Relaxed structures from a DFT study of Ta(NH2)Br2 adsorbed on N-terminated ε-TaN(10-11)

They can include metastable forms and reference structures, such as a clean host or a free molecule. Learned potentials proposed many of the starting structures, and made any amorphous part.

A slab (Br2H2N49Ta49), relaxed in rev-vdW-DF2 with the first 56 atoms held:
102
Lattice="10.7408 0 0 0 10.4199 0 0 0 25" pbc="T T F"
N 3.712 1.023 6
N 9.083 3.628 6
N 3.712 6.233 6
N 9.083 8.838 6
Ta 5.541 0 6.553
Ta 0.17 2.605 6.553
Ta 5.541 5.21 6.553
Ta 0.17 7.815 6.553
Ta 2.224 0 6.961
N 7.594 0.559 6.961
Ta 7.594 2.605 6.961
N 2.224 3.164 6.961
Ta 2.224 5.21 6.961
N 7.594 5.769 6.961
Ta 7.594 7.815 6.961
N 2.224 8.374 6.961
Ta 9.648 0 7.369
Ta 4.277 2.605 7.369
Ta 9.648 5.21 7.369
Ta 4.277 7.815 7.369
N 0.735 1.023 7.922
N 6.106 3.628 7.922
N 0.735 6.233 7.922
N 6.106 8.838 7.922
N 5.292 1.023 8.447
N 10.662 3.628 8.447
N 5.292 6.233 8.447
N 10.662 8.838 8.447
Ta 7.12 0 9
Ta 1.75 2.605 9
Ta 7.12 5.21 9
Ta 1.75 7.815 9
Ta 3.803 0 9.408
N 9.174 0.559 9.408
Ta 9.174 2.605 9.408
N 3.803 3.164 9.408
Ta 3.803 5.21 9.408
N 9.174 5.769 9.408
Ta 9.174 7.815 9.408
N 3.803 8.374 9.408
Ta 0.486 0 9.816
Ta 5.857 2.605 9.816
Ta 0.486 5.21 9.816
Ta 5.857 7.815 9.816
N 2.315 1.023 10.369
N 7.685 3.628 10.369
N 2.315 6.233 10.369
N 7.685 8.838 10.369
N 6.872 1.023 10.894
N 1.501 3.628 10.894
N 6.872 6.233 10.894
N 1.501 8.838 10.894
Ta 8.7 0 11.447
Ta 3.33 2.605 11.447
Ta 8.7 5.21 11.447
Ta 3.33 7.815 11.447
N 0.009 0.548 11.847
Ta 0.027 7.791 11.848
Ta 0.01 2.593 11.855
N 5.38 3.155 11.866
Ta 5.394 5.197 11.858
N 0.016 5.751 11.86
N 5.385 8.372 11.851
Ta 5.396 10.409 11.853
Ta 7.43 2.604 12.301
Ta 2.069 5.215 12.261
Ta 7.444 7.814 12.263
Ta 2.061 10.416 12.258
N 3.899 1.019 12.79
N 9.254 3.624 12.812
N 3.904 6.245 12.778
N 9.286 8.823 12.786
N 8.431 0.989 13.337
N 8.416 6.213 13.322
N 3.05 8.826 13.32
N 3.034 3.615 13.386
Ta 4.907 2.604 13.911
Ta 10.352 5.194 13.93
Ta 4.971 7.83 13.929
Ta 10.355 10.402 13.921
Ta 1.472 2.562 14.243
N 1.633 0.547 14.336
Ta 6.875 5.26 14.286
N 1.609 5.809 14.312
Ta 1.512 7.819 14.267
N 7.027 8.375 14.331
Ta 6.929 10.388 14.3
N 6.949 3.215 14.45
Ta 3.718 0.001 14.575
Ta 3.669 5.327 14.62
Ta 9.097 7.839 14.597
Ta 9.085 2.537 14.693
N 0.05 3.576 15.127
N 5.388 6.215 15.155
N 0.008 8.775 15.164
N 5.363 0.957 15.27
Ta 6.583 2.157 16.301
Br 4.093 3.522 16.545
N 8.616 2.605 16.802
H 8.806 3.533 17.201
H 9.095 1.914 17.385
Br 6.212 1.257 18.605

A slab (Br2H2N49Ta49), relaxed in rev-vdW-DF2 with the first 56 atoms held:
102
Lattice="10.7408 0 0 0 10.4199 0 0 0 25" pbc="T T F"
N 3.712 1.023 6
N 9.083 3.628 6
N 3.712 6.233 6
N 9.083 8.838 6
Ta 5.541 0 6.553
Ta 0.17 2.605 6.553
Ta 5.541 5.21 6.553
Ta 0.17 7.815 6.553
Ta 2.224 0 6.961
N 7.594 0.559 6.961
Ta 7.594 2.605 6.961
N 2.224 3.164 6.961
Ta 2.224 5.21 6.961
N 7.594 5.769 6.961
Ta 7.594 7.815 6.961
N 2.224 8.374 6.961
Ta 9.648 0 7.369
Ta 4.277 2.605 7.369
Ta 9.648 5.21 7.369
Ta 4.277 7.815 7.369
N 0.735 1.023 7.922
N 6.106 3.628 7.922
N 0.735 6.233 7.922
N 6.106 8.838 7.922
N 5.292 1.023 8.447
N 10.662 3.628 8.447
N 5.292 6.233 8.447
N 10.662 8.838 8.447
Ta 7.12 0 9
Ta 1.75 2.605 9
Ta 7.12 5.21 9
Ta 1.75 7.815 9
Ta 3.803 0 9.408
N 9.174 0.559 9.408
Ta 9.174 2.605 9.408
N 3.803 3.164 9.408
Ta 3.803 5.21 9.408
N 9.174 5.769 9.408
Ta 9.174 7.815 9.408
N 3.803 8.374 9.408
Ta 0.486 0 9.816
Ta 5.857 2.605 9.816
Ta 0.486 5.21 9.816
Ta 5.857 7.815 9.816
N 2.315 1.023 10.369
N 7.685 3.628 10.369
N 2.315 6.233 10.369
N 7.685 8.838 10.369
N 6.872 1.023 10.894
N 1.501 3.628 10.894
N 6.872 6.233 10.894
N 1.501 8.838 10.894
Ta 8.7 0 11.447
Ta 3.33 2.605 11.447
Ta 8.7 5.21 11.447
Ta 3.33 7.815 11.447
N 0.006 0.549 11.846
Ta 0.013 2.592 11.849
N 5.395 3.168 11.838
Ta 0.025 7.791 11.848
Ta 5.392 5.201 11.858
N 0.012 5.752 11.857
N 5.384 8.373 11.859
Ta 5.4 10.412 11.862
Ta 7.449 2.591 12.292
Ta 2.067 5.216 12.264
Ta 7.441 7.817 12.268
Ta 2.057 10.412 12.261
N 3.889 1.022 12.783
N 9.265 3.624 12.806
N 3.902 6.234 12.809
N 9.283 8.825 12.784
N 3.032 3.621 13.333
N 8.42 6.209 13.327
N 3.051 8.825 13.342
N 8.408 0.973 13.352
Ta 4.909 2.655 13.88
Ta 10.367 5.194 13.933
Ta 4.987 7.846 13.937
Ta 10.348 10.41 13.924
Ta 1.493 2.573 14.247
N 1.624 0.55 14.331
Ta 6.859 5.254 14.28
N 1.634 5.807 14.315
Ta 1.494 7.818 14.269
N 7.038 8.339 14.339
N 6.973 3.199 14.397
Ta 6.947 10.393 14.393
Ta 3.705 0.057 14.572
Ta 3.723 5.247 14.608
Ta 9.082 7.841 14.599
Ta 9.094 2.557 14.699
N 0.066 3.572 15.129
N 5.373 6.219 15.152
N 10.739 8.783 15.163
N 5.31 1.073 15.256
Ta 6.467 2.327 16.249
N 8.553 2.7 16.76
H 8.801 3.585 17.214
Br 7.133 10.258 17.167
H 8.917 1.936 17.34
Br 5.649 3.319 18.388

A slab (Br2H2N49Ta49), relaxed in rev-vdW-DF2 with the first 56 atoms held:
102
Lattice="10.7408 0 0 0 10.4199 0 0 0 25" pbc="T T F"
N 3.712 1.023 6
N 9.083 3.628 6
N 3.712 6.233 6
N 9.083 8.838 6
Ta 5.541 0 6.553
Ta 0.17 2.605 6.553
Ta 5.541 5.21 6.553
Ta 0.17 7.815 6.553
Ta 2.224 0 6.961
N 7.594 0.559 6.961
Ta 7.594 2.605 6.961
N 2.224 3.164 6.961
Ta 2.224 5.21 6.961
N 7.594 5.769 6.961
Ta 7.594 7.815 6.961
N 2.224 8.374 6.961
Ta 9.648 0 7.369
Ta 4.277 2.605 7.369
Ta 9.648 5.21 7.369
Ta 4.277 7.815 7.369
N 0.735 1.023 7.922
N 6.106 3.628 7.922
N 0.735 6.233 7.922
N 6.106 8.838 7.922
N 5.292 1.023 8.447
N 10.662 3.628 8.447
N 5.292 6.233 8.447
N 10.662 8.838 8.447
Ta 7.12 0 9
Ta 1.75 2.605 9
Ta 7.12 5.21 9
Ta 1.75 7.815 9
Ta 3.803 0 9.408
N 9.174 0.559 9.408
Ta 9.174 2.605 9.408
N 3.803 3.164 9.408
Ta 3.803 5.21 9.408
N 9.174 5.769 9.408
Ta 9.174 7.815 9.408
N 3.803 8.374 9.408
Ta 0.486 0 9.816
Ta 5.857 2.605 9.816
Ta 0.486 5.21 9.816
Ta 5.857 7.815 9.816
N 2.315 1.023 10.369
N 7.685 3.628 10.369
N 2.315 6.233 10.369
N 7.685 8.838 10.369
N 6.872 1.023 10.894
N 1.501 3.628 10.894
N 6.872 6.233 10.894
N 1.501 8.838 10.894
Ta 8.7 0 11.447
Ta 3.33 2.605 11.447
Ta 8.7 5.21 11.447
Ta 3.33 7.815 11.447
N 5.386 3.18 11.816
Ta 0.02 7.804 11.847
N 0.011 0.551 11.856
Ta 0.021 2.591 11.852
Ta 5.386 5.208 11.86
N 0.017 5.762 11.862
N 5.38 8.367 11.863
Ta 5.393 10.408 11.863
Ta 2.071 -0.001 12.27
Ta 7.435 2.598 12.253
Ta 2.074 5.219 12.274
Ta 7.438 7.808 12.261
N 3.904 1.026 12.819
N 9.275 3.623 12.794
N 3.893 6.236 12.818
N 9.27 8.831 12.788
N 8.409 0.988 13.341
N 8.413 6.208 13.333
N 3.038 3.609 13.357
N 3.046 8.825 13.367
Ta 10.323 0.014 13.93
Ta 4.962 2.619 13.894
Ta 10.351 5.229 13.938
Ta 4.974 7.811 13.942
N 1.594 0.588 14.292
Ta 1.48 2.592 14.278
N 7.002 3.178 14.266
Ta 6.88 5.193 14.272
N 1.616 5.822 14.299
Ta 1.481 7.821 14.27
N 6.998 8.384 14.315
Ta 6.871 10.389 14.267
Ta 9.075 2.639 14.6
Ta 9.086 7.849 14.594
Ta 3.656 0.019 14.662
Ta 3.714 5.197 14.668
N 10.717 3.581 15.149
N 5.385 6.166 15.152
N 10.732 8.801 15.163
N 5.466 0.984 15.328
Ta 4.554 2.306 16.507
N 3.267 0.584 16.759
H 2.276 0.68 17.002
Br 2.761 4.174 17.024
H 3.682 10.336 17.422
Br 6.585 3.198 17.633

A slab (Br2H2N49Ta49), relaxed in rev-vdW-DF2 with the first 56 atoms held:
102
Lattice="10.7408 0 0 0 10.4199 0 0 0 25" pbc="T T F"
N 3.712 1.023 6
N 9.083 3.628 6
N 3.712 6.233 6
N 9.083 8.838 6
Ta 5.541 0 6.553
Ta 0.17 2.605 6.553
Ta 5.541 5.21 6.553
Ta 0.17 7.815 6.553
Ta 2.224 0 6.961
N 7.594 0.559 6.961
Ta 7.594 2.605 6.961
N 2.224 3.164 6.961
Ta 2.224 5.21 6.961
N 7.594 5.769 6.961
Ta 7.594 7.815 6.961
N 2.224 8.374 6.961
Ta 9.648 0 7.369
Ta 4.277 2.605 7.369
Ta 9.648 5.21 7.369
Ta 4.277 7.815 7.369
N 0.735 1.023 7.922
N 6.106 3.628 7.922
N 0.735 6.233 7.922
N 6.106 8.838 7.922
N 5.292 1.023 8.447
N 10.662 3.628 8.447
N 5.292 6.233 8.447
N 10.662 8.838 8.447
Ta 7.12 0 9
Ta 1.75 2.605 9
Ta 7.12 5.21 9
Ta 1.75 7.815 9
Ta 3.803 0 9.408
N 9.174 0.559 9.408
Ta 9.174 2.605 9.408
N 3.803 3.164 9.408
Ta 3.803 5.21 9.408
N 9.174 5.769 9.408
Ta 9.174 7.815 9.408
N 3.803 8.374 9.408
Ta 0.486 0 9.816
Ta 5.857 2.605 9.816
Ta 0.486 5.21 9.816
Ta 5.857 7.815 9.816
N 2.315 1.023 10.369
N 7.685 3.628 10.369
N 2.315 6.233 10.369
N 7.685 8.838 10.369
N 6.872 1.023 10.894
N 1.501 3.628 10.894
N 6.872 6.233 10.894
N 1.501 8.838 10.894
Ta 8.7 0 11.447
Ta 3.33 2.605 11.447
Ta 8.7 5.21 11.447
Ta 3.33 7.815 11.447
Ta 5.4 5.185 11.848
N 5.38 8.367 11.847
N 0.008 0.561 11.858
Ta 0.019 2.6 11.853
N 5.387 3.144 11.861
N 0.011 5.758 11.856
Ta 0.03 7.803 11.867
Ta 5.378 10.414 11.858
Ta 7.441 2.607 12.262
Ta 2.071 5.21 12.264
Ta 7.438 7.813 12.266
Ta 2.055 10.412 12.281
N 3.879 1.028 12.798
N 9.269 3.627 12.789
N 3.919 6.218 12.779
N 9.269 8.846 12.796
N 3.063 3.618 13.302
N 8.426 6.217 13.342
N 8.388 1.004 13.378
N 3.07 8.783 13.391
Ta 10.281 0.017 13.904
Ta 4.97 2.583 13.937
Ta 10.338 5.225 13.937
Ta 5.004 7.77 13.898
N 1.564 0.643 14.312
Ta 1.522 2.681 14.264
N 6.989 3.184 14.32
Ta 6.891 5.197 14.269
N 1.674 5.741 14.341
Ta 1.507 7.763 14.291
N 7.002 8.369 14.331
Ta 6.839 10.383 14.269
Ta 9.035 2.682 14.623
Ta 3.736 5.21 14.586
Ta 9.117 7.849 14.591
Ta 3.642 10.408 14.666
N 5.373 0.933 15.155
N 0.014 3.608 15.153
N 5.381 6.171 15.156
N 0.02 8.828 15.343
N 9.971 1.054 15.944
Ta 1.243 10.18 16.19
H 10.482 1.755 16.51
H 9.314 0.56 16.56
Br 3.211 8.468 16.64
Br 1.276 0.588 18.559
